Relaxed structures from a DFT study of flake-C10 adsorbed on Ru(0001)

They can include metastable forms and reference structures, such as a clean host or a free molecule. Learned potentials proposed many of the starting structures, and made any amorphous part.

A slab (C10Ru100), relaxed in rev-vdW-DF2 with the first 50 atoms held:
110
Lattice="13.5531 0 0 -6.7765 11.7373 0 0 0 22.5" pbc="T T F"
Ru 0 1.565 6
Ru 2.711 1.565 6
Ru 5.421 1.565 6
Ru 8.132 1.565 6
Ru 10.842 1.565 6
Ru -1.355 3.912 6
Ru 1.355 3.912 6
Ru 4.066 3.912 6
Ru 6.777 3.912 6
Ru 9.487 3.912 6
Ru -2.711 6.26 6
Ru 0 6.26 6
Ru 2.711 6.26 6
Ru 5.421 6.26 6
Ru 8.132 6.26 6
Ru -4.066 8.607 6
Ru -1.355 8.607 6
Ru 1.355 8.607 6
Ru 4.066 8.607 6
Ru 6.776 8.607 6
Ru -5.421 10.955 6
Ru -2.711 10.955 6
Ru 0 10.955 6
Ru 2.711 10.955 6
Ru 5.421 10.955 6
Ru 1.355 0.782 8.138
Ru 4.066 0.782 8.138
Ru 6.777 0.782 8.138
Ru 9.487 0.782 8.138
Ru 12.198 0.782 8.138
Ru 0 3.13 8.138
Ru 2.711 3.13 8.138
Ru 5.421 3.13 8.138
Ru 8.132 3.13 8.138
Ru 10.843 3.13 8.138
Ru -1.355 5.477 8.138
Ru 1.355 5.477 8.138
Ru 4.066 5.477 8.138
Ru 6.777 5.477 8.138
Ru 9.487 5.477 8.138
Ru -2.711 7.825 8.138
Ru 0 7.825 8.138
Ru 2.711 7.825 8.138
Ru 5.421 7.825 8.138
Ru 8.132 7.825 8.138
Ru -4.066 10.172 8.138
Ru -1.355 10.172 8.138
Ru 1.355 10.172 8.138
Ru 4.066 10.172 8.138
Ru 6.777 10.172 8.138
Ru -1.335 3.925 10.238
Ru 6.756 3.877 10.232
Ru 9.52 3.936 10.236
Ru -2.69 6.278 10.24
Ru 2.687 6.294 10.242
Ru 5.438 1.53 10.262
Ru 10.841 1.542 10.29
Ru 0.003 1.566 10.27
Ru 2.705 1.554 10.269
Ru 8.132 1.563 10.297
Ru 1.348 3.912 10.267
Ru 4.041 3.922 10.262
Ru 0.005 6.268 10.273
Ru 5.387 6.274 10.256
Ru 8.143 6.271 10.268
Ru -4.07 8.603 10.265
Ru -1.347 8.624 10.281
Ru 1.344 8.617 10.282
Ru 4.061 8.61 10.276
Ru 6.782 8.587 10.319
Ru -5.423 10.941 10.283
Ru -2.717 10.941 10.286
Ru 5.42 10.938 10.277
Ru 0.008 10.972 10.286
Ru 2.705 10.951 10.265
Ru 4.047 0.744 12.342
Ru 12.241 0.745 12.34
Ru 1.352 0.765 12.339
Ru -0.015 3.134 12.333
Ru 2.665 3.11 12.327
Ru 6.654 5.438 12.344
Ru -1.322 5.5 12.323
Ru 1.356 5.471 12.326
Ru -2.683 7.849 12.338
Ru 0 7.829 12.34
Ru 2.678 7.862 12.342
Ru -4.089 10.133 12.349
Ru -1.343 10.211 12.349
Ru 4.072 10.173 12.347
Ru 10.98 3.038 12.373
Ru 5.213 3.071 12.363
Ru 8.221 3.17 12.41
Ru 3.938 5.466 12.387
Ru 9.61 5.564 12.378
Ru 1.356 10.182 12.35
Ru 6.772 10.161 12.359
Ru 9.515 0.757 12.473
Ru 6.741 0.883 12.524
Ru 8.158 7.724 12.507
Ru 5.443 7.865 12.48
C 9.769 3.133 13.992
C 5.691 4.091 13.999
C 9.317 4.48 14.025
C 5.203 5.428 13.993
C 8.882 1.981 14.069
C 7.508 6.29 14.102
C 6.083 6.583 14.05
C 7.46 2.256 14.168
C 7.04 3.677 14.355
C 7.968 4.883 14.361

A slab (C10Ru100), relaxed in rev-vdW-DF2 with the first 50 atoms held:
110
Lattice="13.5531 0 0 -6.7765 11.7373 0 0 0 22.5" pbc="T T F"
Ru 0 1.565 6
Ru 2.711 1.565 6
Ru 5.421 1.565 6
Ru 8.132 1.565 6
Ru 10.842 1.565 6
Ru -1.355 3.912 6
Ru 1.355 3.912 6
Ru 4.066 3.912 6
Ru 6.777 3.912 6
Ru 9.487 3.912 6
Ru -2.711 6.26 6
Ru 0 6.26 6
Ru 2.711 6.26 6
Ru 5.421 6.26 6
Ru 8.132 6.26 6
Ru -4.066 8.607 6
Ru -1.355 8.607 6
Ru 1.355 8.607 6
Ru 4.066 8.607 6
Ru 6.776 8.607 6
Ru -5.421 10.955 6
Ru -2.711 10.955 6
Ru 0 10.955 6
Ru 2.711 10.955 6
Ru 5.421 10.955 6
Ru 1.355 0.782 8.138
Ru 4.066 0.782 8.138
Ru 6.777 0.782 8.138
Ru 9.487 0.782 8.138
Ru 12.198 0.782 8.138
Ru 0 3.13 8.138
Ru 2.711 3.13 8.138
Ru 5.421 3.13 8.138
Ru 8.132 3.13 8.138
Ru 10.843 3.13 8.138
Ru -1.355 5.477 8.138
Ru 1.355 5.477 8.138
Ru 4.066 5.477 8.138
Ru 6.777 5.477 8.138
Ru 9.487 5.477 8.138
Ru -2.711 7.825 8.138
Ru 0 7.825 8.138
Ru 2.711 7.825 8.138
Ru 5.421 7.825 8.138
Ru 8.132 7.825 8.138
Ru -4.066 10.172 8.138
Ru -1.355 10.172 8.138
Ru 1.355 10.172 8.138
Ru 4.066 10.172 8.138
Ru 6.777 10.172 8.138
Ru -2.709 6.256 10.235
Ru 0.003 1.569 10.284
Ru 2.71 1.561 10.272
Ru 5.425 1.562 10.273
Ru 8.131 1.569 10.285
Ru 10.843 1.561 10.274
Ru -1.366 3.881 10.261
Ru 1.355 3.908 10.278
Ru 4.066 3.904 10.278
Ru 6.775 3.908 10.28
Ru 9.499 3.884 10.26
Ru 0.026 6.287 10.262
Ru 2.716 6.256 10.285
Ru 5.416 6.257 10.285
Ru 8.104 6.288 10.259
Ru -4.081 8.618 10.259
Ru -1.34 8.615 10.26
Ru 1.364 8.612 10.261
Ru 4.066 8.6 10.28
Ru 6.766 8.616 10.259
Ru -2.711 10.947 10.304
Ru -5.439 10.954 10.25
Ru 0.015 10.953 10.251
Ru 2.718 10.958 10.284
Ru 5.415 10.956 10.284
Ru 9.47 0.747 12.345
Ru 12.221 0.746 12.345
Ru 1.376 0.754 12.337
Ru 4.069 0.809 12.344
Ru 6.761 0.751 12.338
Ru 2.714 3.119 12.338
Ru 5.42 3.121 12.338
Ru -1.252 5.448 12.302
Ru 1.389 5.479 12.349
Ru 4.068 5.462 12.344
Ru 6.746 5.484 12.348
Ru 9.384 5.454 12.296
Ru 2.702 7.821 12.342
Ru 5.431 7.821 12.34
Ru 1.375 10.171 12.339
Ru 4.066 10.152 12.339
Ru 6.76 10.173 12.339
Ru 0.033 3.098 12.351
Ru 8.108 3.101 12.352
Ru -2.709 7.793 12.407
Ru 0.056 7.793 12.44
Ru 8.077 7.8 12.436
Ru -4.078 10.249 12.429
Ru -1.348 10.252 12.431
Ru 10.848 3.035 12.56
C -3.44 9.077 14.002
C -1.982 9.076 14.003
C -2.007 4.14 14.13
C 10.112 4.139 14.121
C -4.157 7.834 14.07
C -1.269 7.83 14.072
C -1.295 5.305 14.321
C 9.407 5.309 14.314
C -3.481 6.585 14.431
C -1.952 6.584 14.434
